Relaxed structures from a DFT study of an adatom of C on free-standing monolayer 2H-WSe2

They can include metastable forms and reference structures, such as a clean host or a free molecule. Learned potentials proposed many of the starting structures, and made any amorphous part.

A slab (CSe72W36, charge +2), relaxed in r2SCAN+rVV10:
109
Lattice="19.7951 0 0 -9.8975 17.143 0 0 0 19" pbc="T T F"
Se 0.001 1.93 7.693
Se 3.308 1.909 7.737
Se 6.604 1.905 7.743
Se 9.898 1.903 7.743
Se 13.193 1.905 7.743
Se 16.489 1.909 7.737
Se 4.952 4.765 7.743
Se 8.25 4.762 7.739
Se 11.547 4.762 7.739
Se 14.844 4.765 7.743
Se 6.598 7.619 7.743
Se 9.898 7.617 7.739
Se 13.198 7.619 7.743
Se 8.247 10.471 7.743
Se 11.549 10.472 7.743
Se 9.898 13.324 7.737
Se -8.225 16.177 7.694
Se 8.227 16.177 7.693
Se -1.653 4.744 7.757
Se 1.654 4.744 7.757
Se -3.298 7.615 7.75
Se 0.001 7.607 7.756
Se 3.299 7.615 7.75
Se -4.951 10.478 7.75
Se -1.651 10.475 7.753
Se 1.652 10.475 7.753
Se 4.952 10.478 7.75
Se -6.615 13.338 7.757
Se -3.309 13.339 7.757
Se 0.001 13.335 7.754
Se 3.31 13.339 7.756
Se 6.616 13.338 7.757
Se -4.961 16.203 7.757
Se -1.652 16.192 7.751
Se 1.654 16.192 7.75
Se 4.963 16.203 7.757
W 0.001 -0.001 9.255
W 3.27 0.032 9.414
W 6.596 0.008 9.417
W 9.898 0.003 9.415
W 13.2 0.008 9.417
W 16.526 0.032 9.414
W 1.664 2.815 9.414
W 18.133 2.814 9.414
W 4.956 2.86 9.412
W 8.251 2.861 9.409
W 11.546 2.86 9.409
W 14.841 2.86 9.412
W 0.001 5.693 9.419
W 3.306 5.707 9.417
W 6.603 5.714 9.409
W 9.898 5.714 9.407
W 13.193 5.714 9.409
W 16.491 5.707 9.416
W -1.65 8.565 9.418
W 1.652 8.565 9.418
W 4.952 8.569 9.414
W 8.251 8.567 9.409
W 11.545 8.567 9.409
W 14.844 8.569 9.415
W -3.304 11.43 9.418
W 0.001 11.428 9.418
W 3.306 11.43 9.418
W 6.608 11.426 9.417
W 9.898 11.421 9.412
W 13.189 11.426 9.417
W -4.966 14.296 9.419
W -1.653 14.29 9.418
W 1.655 14.29 9.418
W 4.968 14.296 9.419
W 8.291 14.295 9.414
W 11.505 14.294 9.414
Se 3.325 1.919 11.094
Se 6.608 1.912 11.081
Se 9.898 1.909 11.078
Se 13.189 1.912 11.081
Se 16.471 1.919 11.093
Se -1.654 4.743 11.079
Se 1.656 4.744 11.079
Se 4.96 4.765 11.081
Se 8.252 4.764 11.077
Se 11.544 4.764 11.077
Se 14.836 4.765 11.08
Se -3.301 7.615 11.082
Se 0.001 7.608 11.082
Se 3.302 7.615 11.082
Se 6.602 7.617 11.078
Se 9.898 7.614 11.077
Se 13.194 7.617 11.078
Se -4.952 10.475 11.083
Se -1.651 10.475 11.083
Se 1.652 10.475 11.083
Se 4.954 10.475 11.082
Se 8.251 10.465 11.081
Se 11.546 10.465 11.081
Se -6.616 13.337 11.079
Se -3.308 13.338 11.083
Se 0.001 13.335 11.083
Se 3.309 13.338 11.082
Se 6.617 13.337 11.079
Se 9.898 13.304 11.093
Se -4.961 16.204 11.079
Se -1.651 16.194 11.083
Se 1.652 16.194 11.082
Se 4.962 16.204 11.079
Se 0.001 1.961 11.218
Se -8.198 16.161 11.217
Se 8.199 16.162 11.218
C 0.001 -0.001 11.307

A slab (CSe72W36, charge +2, net moment 2 μB), relaxed in r2SCAN+rVV10:
109
Lattice="19.7951 0 0 -9.8975 17.143 0 0 0 19" pbc="T T F"
Se -0.003 1.983 7.639
Se -8.194 16.159 7.636
Se 8.178 16.154 7.639
Se 16.473 1.919 7.735
Se 3.308 1.891 7.752
Se 6.598 1.901 7.761
Se 9.895 1.903 7.766
Se 13.184 1.904 7.756
Se -1.661 4.755 7.751
Se 1.655 4.757 7.753
Se 4.952 4.761 7.762
Se 8.246 4.758 7.763
Se 11.541 4.766 7.762
Se 14.841 4.772 7.755
Se -3.303 7.62 7.77
Se 0.002 7.612 7.769
Se 3.3 7.615 7.765
Se 6.595 7.621 7.764
Se 9.9 7.622 7.763
Se 13.196 7.622 7.765
Se -4.948 10.482 7.773
Se -1.652 10.474 7.772
Se 1.648 10.477 7.77
Se 4.953 10.477 7.765
Se 8.249 10.474 7.762
Se 11.551 10.479 7.761
Se -6.611 13.339 7.778
Se -3.307 13.339 7.774
Se 0.001 13.336 7.772
Se 3.305 13.335 7.77
Se 6.605 13.331 7.752
Se 9.914 13.331 7.752
Se -4.959 16.198 7.779
Se -1.655 16.187 7.773
Se 1.647 16.194 7.77
Se 4.949 16.202 7.75
W -9.892 17.14 9.099
W 6.598 0.008 9.439
W 9.893 0.003 9.437
W 13.205 0.003 9.429
W 16.514 0.032 9.396
W 1.658 2.829 9.401
W 18.129 2.824 9.397
W 4.95 2.851 9.427
W 8.244 2.854 9.432
W 11.545 2.86 9.43
W 14.83 2.866 9.419
W -0.005 5.691 9.423
W 3.299 5.705 9.429
W 6.601 5.715 9.43
W 9.892 5.717 9.43
W 13.195 5.714 9.43
W 16.496 5.706 9.429
W -1.649 8.564 9.435
W 1.655 8.567 9.434
W 4.946 8.572 9.433
W 8.249 8.568 9.43
W 11.548 8.578 9.432
W 14.841 8.573 9.437
W -3.299 11.435 9.44
W -0.003 11.429 9.438
W 3.306 11.426 9.434
W 6.605 11.436 9.429
W 9.903 11.428 9.426
W 13.19 11.426 9.438
W -8.266 14.341 9.43
W -4.96 14.292 9.439
W -1.653 14.282 9.441
W 1.655 14.291 9.436
W 4.967 14.301 9.422
W 8.277 14.29 9.4
W -6.655 17.131 9.43
Se 3.3 1.904 11.089
Se 6.595 1.909 11.104
Se 9.898 1.908 11.101
Se 13.193 1.907 11.095
Se 16.477 1.916 11.079
Se -1.648 4.727 11.086
Se 1.645 4.734 11.083
Se 4.951 4.758 11.095
Se 8.246 4.76 11.099
Se 11.542 4.765 11.097
Se 14.843 4.763 11.096
Se -3.301 7.611 11.099
Se 0.003 7.601 11.093
Se 3.299 7.61 11.1
Se 6.597 7.62 11.098
Se 9.898 7.62 11.098
Se 13.193 7.617 11.101
Se -4.949 10.479 11.105
Se -1.649 10.47 11.104
Se 1.652 10.475 11.1
Se 4.957 10.48 11.1
Se 8.251 10.476 11.094
Se 11.542 10.477 11.104
Se -6.618 13.344 11.097
Se -3.308 13.339 11.109
Se 0.006 13.335 11.104
Se 3.316 13.34 11.093
Se 9.899 13.332 11.088
Se 6.62 13.352 11.084
Se -4.968 16.202 11.096
Se -1.653 16.189 11.106
Se 1.656 16.196 11.099
Se 4.98 16.206 11.086
C -9.811 17.095 11.141
Se 0.005 1.914 11.191
Se 8.244 16.183 11.187
Se -8.16 16.14 11.364

A slab (CSe72W36, net moment 2 μB), relaxed in r2SCAN+rVV10:
109
Lattice="19.7951 0 0 -9.8975 17.143 0 0 0 19" pbc="T T F"
Se 0 2.041 7.669
Se -8.131 16.122 7.669
Se 8.134 16.124 7.671
Se 3.313 1.912 7.836
Se 16.482 1.913 7.836
Se -1.659 4.772 7.848
Se 1.66 4.772 7.848
Se -6.594 13.32 7.848
Se 6.596 13.32 7.848
Se 9.898 13.316 7.836
Se -4.935 16.194 7.848
Se 4.937 16.194 7.848
Se 6.607 1.903 7.86
Se 9.898 1.902 7.872
Se 13.189 1.903 7.86
Se 4.952 4.769 7.861
Se 8.249 4.762 7.87
Se 11.547 4.762 7.87
Se 14.844 4.769 7.861
Se -3.299 7.622 7.873
Se 0.001 7.62 7.871
Se 3.3 7.622 7.873
Se 6.597 7.62 7.872
Se 9.898 7.618 7.87
Se 13.2 7.62 7.872
Se -4.945 10.474 7.873
Se -1.648 10.476 7.877
Se 1.65 10.477 7.877
Se 4.947 10.475 7.873
Se 8.244 10.47 7.86
Se 11.553 10.47 7.861
Se -3.297 13.332 7.871
Se 0.001 13.332 7.877
Se 3.299 13.333 7.871
Se -1.646 16.189 7.873
Se 1.648 16.189 7.873
W 0.004 0.003 9.008
W 6.595 0.002 9.529
W 9.898 -0.001 9.539
W 13.202 0.002 9.529
W -1.631 2.834 9.48
W 1.631 2.833 9.479
W 4.954 2.86 9.516
W 8.248 2.856 9.534
W 11.548 2.856 9.534
W 14.842 2.86 9.516
W -3.298 5.71 9.53
W 0.001 5.7 9.519
W 3.299 5.71 9.529
W 6.598 5.714 9.534
W 9.898 5.714 9.535
W 13.198 5.714 9.534
W -4.948 8.571 9.54
W -1.649 8.569 9.539
W 1.65 8.569 9.539
W 4.949 8.572 9.539
W 8.248 8.572 9.534
W 11.548 8.572 9.534
W -6.601 11.431 9.53
W -3.301 11.43 9.539
W 0.001 11.429 9.542
W 3.302 11.43 9.539
W 6.603 11.431 9.529
W 9.898 11.422 9.516
W -8.259 14.312 9.48
W -4.961 14.293 9.518
W -1.651 14.287 9.539
W 1.653 14.287 9.539
W 4.962 14.293 9.518
W 8.26 14.313 9.48
W -6.628 17.138 9.479
W 6.629 17.139 9.479
C 0.001 0 11.072
Se 3.288 1.898 11.151
Se 6.59 1.905 11.193
Se 9.898 1.906 11.201
Se 13.205 1.905 11.193
Se 16.507 1.898 11.152
Se -1.642 4.725 11.175
Se 1.643 4.725 11.175
Se 4.946 4.754 11.193
Se 8.247 4.761 11.199
Se 11.549 4.761 11.2
Se 14.85 4.754 11.194
Se -3.296 7.611 11.202
Se 0.001 7.6 11.196
Se 3.298 7.611 11.201
Se 6.6 7.618 11.201
Se 9.898 7.62 11.199
Se 13.196 7.618 11.201
Se -4.954 10.482 11.202
Se -1.651 10.475 11.205
Se 1.653 10.475 11.205
Se 4.956 10.482 11.201
Se 8.253 10.482 11.193
Se 11.543 10.482 11.194
Se -3.315 13.343 11.196
Se 0.001 13.336 11.205
Se 3.317 13.343 11.196
Se 9.898 13.345 11.152
Se -6.626 13.358 11.175
Se 6.627 13.358 11.174
Se -4.984 16.203 11.174
Se -1.657 16.193 11.201
Se 1.659 16.193 11.201
Se 4.985 16.203 11.174
Se 0 1.927 11.331
Se -8.229 16.179 11.331
Se 8.23 16.179 11.331

A slab (CSe72W36), relaxed in r2SCAN+rVV10:
109
Lattice="19.7951 0 0 -9.8975 17.143 0 0 0 19" pbc="T T F"
Se 0 1.962 7.476
Se -8.201 16.154 7.615
Se 8.203 16.156 7.616
Se 3.266 1.921 7.735
Se 6.587 1.907 7.733
Se 9.898 1.905 7.735
Se 13.209 1.907 7.733
Se 16.53 1.921 7.735
Se 4.946 4.767 7.729
Se 8.246 4.76 7.737
Se 11.551 4.76 7.737
Se 14.85 4.767 7.73
Se -3.292 7.614 7.741
Se 0.001 7.603 7.743
Se 3.293 7.614 7.74
Se 6.593 7.616 7.741
Se 9.898 7.613 7.735
Se 13.203 7.616 7.741
Se -4.949 10.474 7.741
Se -1.649 10.471 7.745
Se 1.65 10.471 7.745
Se 4.95 10.474 7.741
Se 8.244 10.465 7.73
Se 11.553 10.464 7.73
Se -6.608 13.329 7.723
Se -3.304 13.335 7.737
Se 0.001 13.333 7.738
Se 3.305 13.335 7.737
Se 6.609 13.329 7.723
Se 9.898 13.308 7.706
Se -4.954 16.201 7.717
Se -1.652 16.193 7.737
Se 1.653 16.193 7.737
Se 4.955 16.201 7.717
Se -1.646 4.712 7.78
Se 1.648 4.711 7.78
W 0.002 0.107 9.066
W 3.268 0.003 9.361
W 6.585 0.002 9.395
W 9.898 0.002 9.401
W 13.211 0.002 9.395
W 16.527 0.004 9.362
W -1.491 2.733 9.402
W 1.49 2.731 9.401
W 4.946 2.878 9.396
W 8.243 2.853 9.399
W 11.552 2.853 9.399
W 14.851 2.878 9.396
W 0.001 5.705 9.411
W 3.32 5.715 9.409
W 6.594 5.709 9.403
W 9.898 5.71 9.401
W 13.202 5.709 9.403
W 16.477 5.714 9.409
W -4.942 8.57 9.408
W -1.645 8.563 9.41
W 1.646 8.563 9.41
W 4.943 8.57 9.407
W 8.249 8.566 9.401
W 11.547 8.566 9.401
W -3.304 11.431 9.404
W 0.001 11.431 9.406
W 3.305 11.431 9.404
W 6.606 11.432 9.399
W 9.898 11.415 9.389
W 13.19 11.432 9.399
W -4.965 14.299 9.388
W -1.652 14.288 9.401
W 1.654 14.288 9.4
W 4.967 14.3 9.388
W 8.286 14.29 9.362
W 11.51 14.29 9.362
Se 3.271 1.902 11.041
Se 16.524 1.902 11.041
Se -1.643 4.71 11.045
Se 1.645 4.71 11.044
Se 9.898 13.318 11.045
Se -6.626 13.359 11.048
Se 6.627 13.359 11.048
Se -4.983 16.205 11.047
Se 4.984 16.205 11.047
C 0.001 0.196 11.112
Se 6.584 1.905 11.06
Se 9.898 1.905 11.064
Se 13.212 1.905 11.06
Se 4.949 4.759 11.077
Se 8.247 4.757 11.066
Se 11.549 4.757 11.066
Se 14.847 4.759 11.077
Se -3.294 7.616 11.079
Se 0.001 7.605 11.079
Se 3.296 7.616 11.079
Se 6.598 7.616 11.067
Se 9.898 7.614 11.067
Se 13.198 7.616 11.067
Se -4.954 10.482 11.068
Se -1.651 10.477 11.068
Se 1.652 10.477 11.068
Se 4.956 10.482 11.067
Se 8.25 10.472 11.063
Se 11.546 10.472 11.063
Se -3.315 13.345 11.059
Se 0.001 13.339 11.067
Se 3.316 13.345 11.059
Se -8.263 16.208 11.133
Se -1.658 16.195 11.062
Se 1.659 16.195 11.062
Se 8.264 16.208 11.133
Se -0.001 2.041 11.524

A slab (CSe72W36, net moment 2 μB), relaxed in r2SCAN+rVV10:
109
Lattice="19.7951 0 0 -9.8975 17.143 0 0 0 19" pbc="T T F"
Se 6.575 1.906 7.648
Se 9.898 1.904 7.628
Se 13.221 1.906 7.648
Se 4.937 4.734 7.642
Se 8.242 4.742 7.61
Se 11.554 4.742 7.61
Se 14.859 4.735 7.641
Se -3.294 7.617 7.593
Se 0.001 7.614 7.621
Se 3.296 7.617 7.594
Se 6.594 7.595 7.58
Se 9.898 7.593 7.575
Se 13.203 7.595 7.58
Se -4.937 10.47 7.568
Se -1.645 10.485 7.581
Se 1.647 10.485 7.581
Se 4.938 10.47 7.568
Se 8.243 10.456 7.558
Se 11.554 10.456 7.558
Se -6.574 13.32 7.578
Se -3.295 13.349 7.593
Se 3.296 13.349 7.593
Se 6.576 13.32 7.578
Se 9.898 13.321 7.578
Se 0.001 13.351 7.596
Se -8.211 16.178 7.632
Se -1.655 16.207 7.622
Se 1.657 16.207 7.622
Se 8.213 16.178 7.632
Se 3.239 1.926 7.733
Se 16.557 1.927 7.733
Se -1.639 4.758 7.686
Se 1.641 4.757 7.686
Se -4.962 16.215 7.651
Se 4.964 16.215 7.652
Se 0 1.873 7.942
W -4.953 8.576 9.242
W 4.955 8.576 9.243
W 8.248 8.559 9.233
W 11.549 8.559 9.233
W -3.297 11.433 9.244
W 3.298 11.433 9.244
W 6.593 11.407 9.23
W 9.898 11.398 9.222
W 13.203 11.407 9.23
W 6.604 0.001 9.307
W 13.192 0.001 9.307
W 4.946 2.852 9.339
W 8.245 2.855 9.294
W 11.551 2.855 9.294
W 14.85 2.852 9.339
W 6.602 5.712 9.274
W 9.898 5.706 9.261
W 13.195 5.712 9.274
W -3.313 5.752 9.296
W 0.001 5.756 9.337
W 3.314 5.752 9.296
W -1.655 8.596 9.261
W 1.657 8.596 9.261
W 0.001 11.439 9.251
W -8.215 14.234 9.255
W 8.216 14.233 9.255
W -4.943 14.271 9.27
W -1.648 14.29 9.269
W 1.65 14.29 9.269
W 4.945 14.272 9.271
W 0.001 17.141 9.29
W 9.899 16.908 9.384
W -6.6 17.126 9.358
W 6.602 17.127 9.358
W -1.678 2.968 9.459
W 1.678 2.968 9.459
Se 8.255 4.771 10.941
Se 11.542 4.771 10.941
Se 6.606 7.632 10.914
Se 9.898 7.622 10.906
Se 13.19 7.632 10.914
Se -3.318 7.675 10.932
Se 0.001 7.696 10.948
Se 3.32 7.675 10.933
Se -4.95 10.476 10.905
Se -1.652 10.5 10.918
Se 1.653 10.5 10.918
Se 4.951 10.476 10.905
Se 8.25 10.459 10.892
Se 11.546 10.459 10.892
Se -6.58 13.278 10.921
Se -3.293 13.32 10.927
Se 0.001 13.331 10.928
Se 3.295 13.32 10.927
Se 6.582 13.278 10.922
Se 9.898 13.275 10.899
Se 3.317 1.897 11.043
Se 6.616 1.902 10.981
Se 9.898 1.904 10.956
Se 13.18 1.902 10.981
Se 16.479 1.898 11.044
Se 4.969 4.788 10.966
Se 14.828 4.789 10.966
Se -1.708 4.936 11.033
Se 1.709 4.935 11.033
Se -8.171 16.04 11.006
Se 8.173 16.041 11.006
Se -4.921 16.155 10.974
Se -1.64 16.178 10.955
Se 1.642 16.178 10.955
Se 4.922 16.156 10.974
C 0.003 0.781 11.109
Se 0 2.544 11.442

A slab (CSe72W36, charge +1, net moment 1 μB), relaxed in r2SCAN+rVV10:
109
Lattice="19.7951 0 0 -9.8975 17.143 0 0 0 19" pbc="T T F"
Se 0.001 1.968 7.641
Se -8.181 16.148 7.64
Se 8.183 16.148 7.64
Se 9.898 13.307 7.736
Se 3.297 1.92 7.757
Se 6.6 1.907 7.764
Se 9.898 1.904 7.768
Se 13.197 1.907 7.764
Se 16.5 1.919 7.757
Se -1.648 4.748 7.78
Se 1.65 4.748 7.781
Se 4.947 4.767 7.766
Se 8.247 4.761 7.767
Se 11.549 4.761 7.767
Se 14.849 4.767 7.766
Se -3.295 7.616 7.776
Se 0.001 7.612 7.779
Se 3.297 7.616 7.776
Se 6.595 7.616 7.77
Se 9.898 7.613 7.765
Se 13.201 7.616 7.769
Se -4.948 10.474 7.772
Se -1.649 10.475 7.777
Se 1.651 10.475 7.777
Se 4.95 10.474 7.772
Se 8.244 10.463 7.76
Se 11.553 10.463 7.76
Se -6.606 13.326 7.757
Se -3.305 13.336 7.772
Se 0.001 13.334 7.774
Se 3.306 13.336 7.772
Se 6.608 13.326 7.758
Se -4.948 16.201 7.758
Se -1.65 16.192 7.77
Se 1.651 16.192 7.77
Se 4.95 16.2 7.758
W 0.001 0.004 9.1
W 3.276 0.02 9.403
W 6.593 0.005 9.431
W 9.898 0.002 9.436
W 13.203 0.005 9.431
W 16.521 0.02 9.403
W -1.613 2.815 9.431
W 1.615 2.815 9.431
W 4.949 2.864 9.429
W 8.248 2.858 9.433
W 11.549 2.858 9.432
W 14.847 2.863 9.429
W 0.001 5.701 9.441
W 3.302 5.708 9.441
W 6.598 5.712 9.435
W 9.898 5.712 9.432
W 13.198 5.712 9.435
W 16.495 5.708 9.44
W -4.948 8.57 9.439
W -1.648 8.568 9.443
W 1.65 8.568 9.443
W 4.95 8.57 9.439
W 8.249 8.565 9.432
W 11.547 8.565 9.432
W -3.304 11.431 9.438
W 0.001 11.43 9.44
W 3.305 11.431 9.438
W 6.607 11.428 9.431
W 9.898 11.415 9.421
W 13.19 11.428 9.431
W -4.967 14.297 9.425
W -1.653 14.289 9.436
W 1.654 14.289 9.436
W 4.968 14.297 9.425
W 8.287 14.289 9.398
W 11.509 14.288 9.398
C -0.001 0.097 11.144
Se 3.303 1.906 11.088
Se 6.597 1.907 11.097
Se 9.898 1.906 11.1
Se 13.2 1.907 11.097
Se 16.494 1.906 11.087
Se -1.647 4.738 11.098
Se 1.649 4.738 11.098
Se 4.952 4.759 11.104
Se 8.249 4.76 11.1
Se 11.547 4.76 11.1
Se 14.844 4.759 11.104
Se -3.299 7.616 11.106
Se 0.001 7.611 11.108
Se 3.3 7.616 11.106
Se 6.601 7.616 11.101
Se 9.898 7.615 11.099
Se 13.196 7.616 11.101
Se -4.955 10.481 11.101
Se -1.652 10.479 11.105
Se 1.653 10.479 11.105
Se 4.956 10.481 11.101
Se 8.251 10.47 11.096
Se 11.545 10.47 11.095
Se -3.314 13.343 11.096
Se 0.001 13.338 11.102
Se 3.315 13.343 11.096
Se 9.898 13.314 11.081
Se -6.626 13.352 11.083
Se 6.627 13.352 11.083
Se -4.974 16.203 11.084
Se -1.655 16.194 11.1
Se 1.656 16.194 11.1
Se 4.975 16.203 11.084
Se -8.237 16.189 11.19
Se 8.237 16.188 11.192
Se 0.001 2.005 11.36

A slab (CSe72W36, charge +1, net moment 1 μB), relaxed in r2SCAN+rVV10:
109
Lattice="19.7951 0 0 -9.8975 17.143 0 0 0 19" pbc="T T F"
Se 8.252 10.449 7.53
Se 11.563 10.449 7.541
Se 4.939 10.459 7.537
Se 6.568 13.301 7.535
Se 9.908 13.31 7.534
Se 6.599 1.901 7.606
Se 9.91 1.897 7.596
Se 13.231 1.902 7.628
Se 4.96 4.745 7.599
Se 8.262 4.744 7.578
Se 11.57 4.739 7.59
Se 14.875 4.724 7.634
Se -3.285 7.59 7.599
Se -0.002 7.599 7.609
Se 3.302 7.616 7.571
Se 6.608 7.597 7.552
Se 9.914 7.591 7.553
Se 13.216 7.586 7.575
Se -4.938 10.458 7.563
Se -1.651 10.466 7.575
Se 1.64 10.466 7.564
Se -6.581 13.319 7.558
Se -3.301 13.336 7.574
Se -0.009 13.333 7.573
Se 3.282 13.327 7.561
Se -8.208 16.181 7.562
Se -4.962 16.21 7.614
Se -1.657 16.194 7.593
Se 1.643 16.193 7.592
Se 4.917 16.187 7.593
Se 8.167 16.153 7.561
Se 3.28 1.934 7.667
Se 16.576 1.91 7.749
Se -1.618 4.697 7.719
Se 1.657 4.772 7.662
Se 0.055 1.929 7.787
W 6.619 5.712 9.242
W 9.911 5.703 9.239
W -4.946 8.564 9.242
W 1.657 8.579 9.247
W 4.965 8.573 9.217
W 8.26 8.556 9.208
W 11.555 8.555 9.22
W -3.302 11.425 9.235
W -0.002 11.426 9.236
W 3.299 11.416 9.218
W 6.594 11.398 9.197
W 9.902 11.401 9.195
W 13.199 11.411 9.218
W 8.222 14.219 9.201
W -4.952 14.275 9.245
W -1.654 14.281 9.247
W 1.642 14.276 9.241
W 4.936 14.26 9.23
W 11.554 14.256 9.217
W 9.854 16.974 9.231
W 3.287 0.004 9.298
W 6.601 -0.002 9.271
W 11.555 2.847 9.27
W 14.852 2.846 9.334
W 4.973 2.86 9.291
W 8.26 2.852 9.26
W 0.013 5.748 9.329
W 3.341 5.747 9.269
W 13.207 5.699 9.265
W 16.486 5.725 9.306
W -1.649 8.577 9.261
W -0.004 17.136 9.261
W 3.288 17.127 9.276
W 6.551 17.077 9.3
W 1.724 2.95 9.408
W -1.593 2.862 9.502
C -0.519 1.129 10.615
Se 6.629 1.9 10.942
Se 9.901 1.896 10.93
Se 4.995 4.784 10.936
Se 8.266 4.766 10.913
Se 11.545 4.76 10.925
Se 6.619 7.628 10.888
Se 9.904 7.618 10.888
Se 13.192 7.623 10.907
Se -3.31 7.658 10.937
Se 0.009 7.681 10.948
Se 3.337 7.668 10.91
Se -4.955 10.475 10.897
Se -1.653 10.492 10.909
Se 1.657 10.488 10.9
Se 4.958 10.47 10.879
Se 8.254 10.459 10.865
Se 11.544 10.461 10.877
Se -6.605 13.305 10.894
Se -3.304 13.323 10.908
Se -0.004 13.323 10.908
Se 3.292 13.306 10.895
Se 6.586 13.275 10.878
Se 9.895 13.288 10.866
Se 8.165 16.037 10.93
Se -8.261 16.133 10.915
Se 4.901 16.127 10.944
Se -4.945 16.167 10.931
Se -1.65 16.175 10.927
Se 1.632 16.166 10.927
Se 16.452 1.844 11.031
Se 3.367 1.895 10.996
Se 13.175 1.883 10.959
Se 14.83 4.773 10.971
Se -1.691 4.886 11.024
Se 1.737 4.931 10.999
Se 0.208 2.509 11.47

A slab (CSe72W36, charge +1, net moment 3 μB), relaxed in r2SCAN+rVV10:
109
Lattice="19.7951 0 0 -9.8975 17.143 0 0 0 19" pbc="T T F"
Se 0.002 2.038 7.671
Se -8.127 16.126 7.667
Se 8.127 16.124 7.666
Se 3.31 1.915 7.832
Se 16.485 1.916 7.832
Se -1.661 4.772 7.844
Se 1.661 4.774 7.844
Se -6.595 13.321 7.841
Se 6.596 13.322 7.839
Se 9.9 13.318 7.832
Se -4.934 16.192 7.842
Se 4.936 16.192 7.84
Se 6.607 1.906 7.857
Se 9.899 1.901 7.867
Se 13.188 1.904 7.856
Se 4.953 4.768 7.856
Se 8.247 4.764 7.866
Se 11.549 4.765 7.866
Se 14.845 4.767 7.855
Se -3.297 7.624 7.869
Se 0.002 7.618 7.866
Se 3.298 7.622 7.868
Se 6.599 7.624 7.867
Se 9.899 7.618 7.866
Se 13.197 7.622 7.867
Se -4.945 10.474 7.869
Se -1.651 10.477 7.871
Se 1.651 10.479 7.871
Se 4.949 10.474 7.868
Se 8.242 10.473 7.856
Se 11.554 10.475 7.855
Se -3.297 13.336 7.867
Se 0.001 13.331 7.871
Se 3.297 13.334 7.868
Se -1.649 16.191 7.868
Se 1.649 16.192 7.868
W 9.897 17.137 9.004
W 3.279 -0.002 9.477
W 6.592 0.004 9.527
W 13.206 0.001 9.526
W 16.517 -0.001 9.476
W -1.629 2.837 9.479
W 1.633 2.839 9.48
W 4.952 2.859 9.514
W 8.251 2.857 9.531
W 11.547 2.859 9.53
W 14.841 2.859 9.513
W -0.001 5.699 9.516
W 3.303 5.71 9.527
W 6.596 5.718 9.531
W 9.897 5.713 9.532
W 13.202 5.716 9.53
W 16.494 5.712 9.526
W -1.645 8.57 9.535
W 1.647 8.572 9.535
W 4.949 8.569 9.536
W 8.251 8.575 9.53
W 11.547 8.578 9.53
W 14.845 8.569 9.536
W -6.599 11.434 9.526
W -3.302 11.433 9.536
W -0.001 11.426 9.538
W 3.304 11.43 9.535
W 6.601 11.438 9.526
W 9.898 11.421 9.513
W -8.255 14.315 9.477
W -4.965 14.291 9.515
W -1.648 14.288 9.536
W 1.649 14.291 9.535
W 4.965 14.292 9.514
W 8.257 14.311 9.476
W -0.001 17.141 9.536
C 0.002 0.008 11.065
Se 9.899 13.346 11.148
Se 3.287 1.9 11.153
Se 6.592 1.908 11.192
Se 9.899 1.905 11.199
Se 13.204 1.906 11.191
Se 16.508 1.901 11.151
Se -1.645 4.729 11.175
Se 1.645 4.73 11.175
Se 4.948 4.754 11.192
Se 8.245 4.763 11.197
Se 11.551 4.764 11.197
Se 14.85 4.753 11.192
Se -3.295 7.614 11.198
Se 0.002 7.599 11.194
Se 3.295 7.613 11.199
Se 6.602 7.622 11.199
Se 9.899 7.621 11.197
Se 13.193 7.62 11.199
Se -4.953 10.481 11.198
Se -1.653 10.476 11.203
Se 1.654 10.478 11.203
Se 4.957 10.481 11.198
Se 8.251 10.486 11.191
Se 11.544 10.487 11.193
Se -3.314 13.346 11.193
Se 0.002 13.334 11.203
Se 3.314 13.344 11.191
Se -6.627 13.358 11.176
Se 6.628 13.36 11.175
Se -4.982 16.2 11.175
Se -1.66 16.194 11.2
Se 1.66 16.196 11.199
Se 4.985 16.2 11.175
Se 0.001 1.932 11.334
Se -8.229 16.184 11.324
Se 8.232 16.184 11.321
